Relaxed structures from a DFT study of the aqueous cleavage of the Si-Si bond of Si(OH)3-SiH3 (a cluster model of silicon) by HCl; 3 further explicit waters, its parts already together

They can include metastable forms and fragments. Learned potentials proposed many of the starting structures.

The reactants' complex (1 Cl, 13 H, 6 O and 2 Si atoms, singlet), relaxed in B3LYP-D4 in a continuum of water:
22
pbc="F F F"
O 1.32 -0.985 0.28
Si 0.339 -0.345 1.487
O -1.021 -1.255 1.423
O 0.071 1.242 1.187
Si 1.323 -0.553 3.598
Cl -2.619 -1.172 -1.265
O 0.27 -1.218 -2.119
O 0.502 1.156 -2.891
O -1.412 1.747 -1.057
H 2.208 -0.606 0.169
H -1.581 -1.259 0.607
H -0.458 1.5 0.389
H 1.55 -1.987 3.913
H 0.44 0.038 4.637
H 2.629 0.155 3.617
H -1.964 0.935 -1.142
H 0.731 -1.209 -1.218
H -0.717 -1.293 -1.911
H 0.227 1.311 -3.808
H -0.208 1.55 -2.322
H 0.401 -0.249 -2.515
H -2.032 2.494 -1.057

The products' complex (1 Cl, 13 H, 6 O and 2 Si atoms, singlet), relaxed in B3LYP-D4 in a continuum of water:
22
pbc="F F F"
O -2.979 0.164 -2.208
Si -1.678 0.484 -1.279
O -2.135 0.077 0.214
O -0.385 -0.274 -1.882
Si 0.388 -2.896 0.297
Cl -1.268 2.537 -1.303
O 2.048 0.426 -1.137
O 1.63 1.839 1.211
O -0.698 0.816 2.3
H -2.889 0.208 -3.172
H -1.027 -3.03 -0.124
H 0.542 -0.018 -1.596
H 0.583 -1.624 1.029
H 0.737 -4.03 1.191
H 1.272 -2.932 -0.892
H 0.14 1.212 1.959
H 1.96 0.906 -0.28
H 2.586 -0.356 -0.935
H 1.517 2.776 0.98
H 2.381 1.825 1.827
H -1.134 1.53 2.791
H -1.591 0.361 1.007

An intermediate (1 Cl, 13 H, 6 O and 2 Si atoms, singlet), relaxed in B3LYP-D4 in a continuum of water:
22
pbc="F F F"
O -1.021 0.165 1.176
Si -0.488 1.711 0.434
O -1.402 1.386 -0.964
O 0.101 3.255 -0.112
Si 1.754 1.024 0.671
Cl -1.707 2.736 1.989
O 1.436 -3.273 0.357
O -1.142 -0.968 -2.308
O -0.833 -2.034 0.009
H -1.929 0.171 1.52
H -1.35 2.108 -1.61
H -0.534 3.989 -0.1
H 2.627 1.519 -0.432
H 2.314 1.588 1.935
H 1.951 -0.45 0.75
H -1.231 -0.066 -1.904
H 1.389 -3.93 1.071
H 2.115 -2.64 0.644
H -0.344 -0.929 -2.858
H -0.901 -1.747 -0.97
H -0.864 -1.118 0.542
H 0.058 -2.494 0.158
